Relaxed crystal structures

SrNi4Si (P4/nmm), relaxed in r2SCAN:
{"group": "P4/nmm", "origin": 2, "cell": {"a": 3.718, "c": 14.406}, "sites": [["Sr", "2c", 0.25, 0.25, 0.3711], ["Ni", "2a", 0.75, 0.25, 0], ["Ni", "2c", 0.25, 0.25, 0.1068], ["Ni", "4f", 0.75, 0.25, 0.2055], ["Si", "2c", 0.25, 0.25, 0.8936]]}

SrNi4Si (Cmmm), relaxed in r2SCAN:
{"group": "Cmmm", "cell": {"a": 5.282, "b": 8.353, "c": 3.856}, "sites": [["Sr", "2a", 0, 0, 0], ["Ni", "4i", 0, 0.3448, 0], ["Ni", "4f", 0.25, 0.25, 0.5], ["Si", "2c", 0.5, 0, 0.5]]}

SrNi4Si (Cmcm), relaxed in r2SCAN:
{"group": "Cmcm", "cell": {"a": 9.257, "b": 7.81, "c": 4.961}, "sites": [["Sr", "4c", 0, 0.1569, 0.25], ["Si", "4c", 0, 0.596, 0.25], ["Ni", "8e", 0.3106, 0, 0], ["Ni", "8g", 0.3028, 0.2681, 0.25]]}

SrNi4Si (Pnma), relaxed in r2SCAN:
{"group": "Pnma", "cell": {"a": 11.985, "b": 4.868, "c": 6.107}, "sites": [["Sr", "4c", 0.0773, 0.25, 0.1398], ["Ni", "4c", 0.2924, 0.25, 0.4541], ["Si", "4c", 0.2861, 0.25, 0.8368], ["Ni", "4c", 0.9784, 0.25, 0.5836], ["Ni", "8d", 0.1512, -0.0002, 0.6411]]}

SrNi4Si (P3), relaxed in r2SCAN:
{"group": "P3", "cell": {"a": 4.1, "c": 79.182}, "sites": [["Si", "1a", 0, 0, 0], ["Ni", "1b", "1/3", "2/3", 0.997], ["Ni", "1c", "2/3", "1/3", 0.0011], ["Ni", "3d", 0.3308, -0.0031, 0.0258], ["Ni", "3d", 0.6676, 0.0005, 0.0518], ["Ni", "1a", 0, 0, 0.0777], ["Ni", "1b", "1/3", "2/3", 0.0776], ["Ni", "1c", "2/3", "1/3", 0.0777], ["Ni", "3d", 0.3333, -0.0001, 0.1036], ["Ni", "3d", 0.6666, -0.0001, 0.1295], ["Ni", "1a", 0, 0, 0.1554], ["Ni", "1b", "1/3", "2/3", 0.1554], ["Ni", "1c", "2/3", "1/3", 0.1554], ["Ni", "3d", 0.3333, -0.001, 0.1814], ["Ni", "3d", 0.6689, 0.0022, 0.2073], ["Sr", "1b", "1/3", "2/3", 0.2414], ["Sr", "1c", "2/3", "1/3", 0.3071], ["Sr", "1b", "1/3", "2/3", 0.373], ["Sr", "1c", "2/3", "1/3", 0.4388], ["Sr", "1b", "1/3", "2/3", 0.5047], ["Sr", "1c", "2/3", "1/3", 0.5706], ["Sr", "1b", "1/3", "2/3", 0.6364], ["Sr", "1c", "2/3", "1/3", 0.7023], ["Sr", "1b", "1/3", "2/3", 0.7682], ["Sr", "1c", "2/3", "1/3", 0.834], ["Sr", "1b", "1/3", "2/3", 0.8999], ["Sr", "1c", "2/3", "1/3", 0.9655], ["Si", "1a", 0, 0, 0.2741], ["Si", "1a", 0, 0, 0.34], ["Si", "1a", 0, 0, 0.4059], ["Si", "1a", 0, 0, 0.4717], ["Si", "1a", 0, 0, 0.5376], ["Si", "1a", 0, 0, 0.6035], ["Si", "1a", 0, 0, 0.6694], ["Si", "1a", 0, 0, 0.7352], ["Si", "1a", 0, 0, 0.8011], ["Si", "1a", 0, 0, 0.867], ["Si", "1a", 0, 0, 0.9329], ["Ni", "1b", "1/3", "2/3", 0.2782], ["Ni", "1c", "2/3", "1/3", 0.27], ["Ni", "1b", "1/3", "2/3", 0.336], ["Ni", "1c", "2/3", "1/3", 0.344], ["Ni", "1b", "1/3", "2/3", 0.4099], ["Ni", "1c", "2/3", "1/3", 0.4018], ["Ni", "1b", "1/3", "2/3", 0.4677], ["Ni", "1c", "2/3", "1/3", 0.4758], ["Ni", "1b", "1/3", "2/3", 0.5417], ["Ni", "1c", "2/3", "1/3", 0.5336], ["Ni", "1b", "1/3", "2/3", 0.5995], ["Ni", "1c", "2/3", "1/3", 0.6075], ["Ni", "1b", "1/3", "2/3", 0.6734], ["Ni", "1c", "2/3", "1/3", 0.6653], ["Ni", "1b", "1/3", "2/3", 0.7312], ["Ni", "1c", "2/3", "1/3", 0.7393], ["Ni", "1b", "1/3", "2/3", 0.8051], ["Ni", "1c", "2/3", "1/3", 0.7971], ["Ni", "1b", "1/3", "2/3", 0.8629], ["Ni", "1c", "2/3", "1/3", 0.871], ["Ni", "1b", "1/3", "2/3", 0.937], ["Ni", "1c", "2/3", "1/3", 0.9287]]}

SrNi4Si (Pmma), relaxed in r2SCAN:
{"group": "Pmma", "cell": {"a": 8.884, "b": 3.866, "c": 4.95}, "sites": [["Sr", "2e", 0.25, 0, 0.2865], ["Si", "2b", 0, 0.5, 0], ["Ni", "2d", 0, 0.5, 0.5], ["Ni", "2f", 0.25, 0.5, 0.7942], ["Ni", "4i", 0.0775, 0, 0.7766]]}

SrNi4Si (Cccm), relaxed in r2SCAN:
{"group": "Cccm", "cell": {"a": 4.85, "b": 8.977, "c": 7.811}, "sites": [["Sr", "4a", 0, 0, 0.25], ["Si", "4e", 0.25, 0.25, 0], ["Ni", "4f", 0.25, 0.75, 0], ["Ni", "4d", 0, 0.5, 0], ["Ni", "8h", 0, 0.3224, 0.25]]}

SrNi4Si (P21/m), relaxed in r2SCAN:
{"group": "P2_1/m", "cell": {"a": 8.291, "b": 4.021, "c": 5.73, "beta": 101.15}, "sites": [["Sr", "2e", 0.2084, 0.25, 0.6717], ["Si", "2e", 0.1907, 0.75, 0.1608], ["Ni", "2e", 0.0519, 0.25, 0.1105], ["Ni", "2e", 0.3536, 0.25, 0.2115], ["Ni", "2e", 0.4291, 0.75, 0.4441], ["Ni", "2e", 0.4336, 0.75, 0.0235]]}

SrNi4Si (Pnma), relaxed in r2SCAN:
{"group": "Pnma", "cell": {"a": 8.978, "b": 3.867, "c": 10.256}, "sites": [["Sr", "4c", 0.1492, 0.25, 0.9111], ["Ni", "4c", 0.9684, 0.25, 0.6706], ["Ni", "4c", 0.1313, 0.75, 0.647], ["Ni", "4c", 0.2872, 0.25, 0.6462], ["Si", "4c", 0.3747, 0.75, 0.7433], ["Ni", "4c", 0.4048, 0.75, 0.9751]]}

SrNi4Si (C2/m), relaxed in r2SCAN:
{"group": "C2/m", "cell": {"a": 11.286, "b": 3.891, "c": 8.86, "beta": 113.46}, "sites": [["Sr", "4i", 0.6628, 0, 0.3148], ["Si", "2a", 0, 0, 0], ["Si", "2c", 0, 0, 0.5], ["Ni", "4i", 0.4099, 0, 0.0448], ["Ni", "4i", 0.897, 0, 0.2033], ["Ni", "4i", 0.4067, 0, 0.3636], ["Ni", "4i", 0.774, 0, 0.9098]]}

SrNi4Si (Pnma), relaxed in r2SCAN:
{"group": "Pnma", "cell": {"a": 8.584, "b": 3.949, "c": 10.636}, "sites": [["Sr", "4c", 0.1505, 0.25, 0.914], ["Ni", "4c", 0.9755, 0.25, 0.6771], ["Si", "4c", 0.1251, 0.75, 0.6535], ["Ni", "4c", 0.27, 0.25, 0.6519], ["Ni", "4c", 0.3776, 0.75, 0.7347], ["Ni", "4c", 0.4157, 0.75, 0.974]]}

SrNi4Si (P42/mnm), relaxed in r2SCAN:
{"group": "P4_2/mnm", "cell": {"a": 9.77, "c": 3.854}, "sites": [["Sr", "4f", 0.1312, 0.1312, 0], ["Ni", "8i", 0.075, 0.595, 0], ["Ni", "8i", 0.2397, 0.4145, 0], ["Si", "4g", 0.188, 0.812, 0]]}

SrNi4Si (C2/m), relaxed in r2SCAN:
{"group": "C2/m", "cell": {"a": 11.57, "b": 3.952, "c": 8.089, "beta": 86.86}, "sites": [["Sr", "4i", 0.1303, 0, 0.5929], ["Si", "4i", 0.6131, 0, 0.2018], ["Ni", "4i", 0.0294, 0, 0.1326], ["Ni", "4i", 0.2196, 0, 0.2285], ["Ni", "4i", 0.4116, 0, 0.0885], ["Ni", "4i", 0.7932, 0, 0.0662]]}

CaNi4Si (Pnma), no spin, relaxed in r2SCAN:
{"group": "Pnma", "cell": {"a": 8.772, "b": 3.842, "c": 10.027}, "sites": [["Ca", "4c", 0.1523, 0.25, 0.9053], ["Ni", "4c", 0.9718, 0.25, 0.671], ["Ni", "4c", 0.1373, 0.75, 0.6425], ["Ni", "4c", 0.2974, 0.25, 0.6376], ["Si", "4c", 0.3821, 0.75, 0.7372], ["Ni", "4c", 0.3991, 0.75, 0.9716]]}

CaNi4Si (Pmma), no spin, relaxed in r2SCAN:
{"group": "Pmma", "cell": {"a": 8.579, "b": 3.876, "c": 4.818}, "sites": [["Ca", "2e", 0.25, 0, 0.278], ["Si", "2b", 0, 0.5, 0], ["Ni", "2d", 0, 0.5, 0.5], ["Ni", "2f", 0.25, 0.5, 0.7894], ["Ni", "4i", 0.0785, 0, 0.7694]]}

SrNi4Si (Pnma), relaxed in r2SCAN:
{"group": "Pnma", "cell": {"a": 8.9, "b": 3.833, "c": 10.556}, "sites": [["Sr", "4c", 0.1411, 0.25, 0.9043], ["Ni", "4c", 0.9595, 0.25, 0.6661], ["Ni", "4c", 0.1256, 0.75, 0.6382], ["Si", "4c", 0.2752, 0.25, 0.6431], ["Ni", "4c", 0.3769, 0.75, 0.7306], ["Ni", "4c", 0.4, 0.75, 0.9773]]}
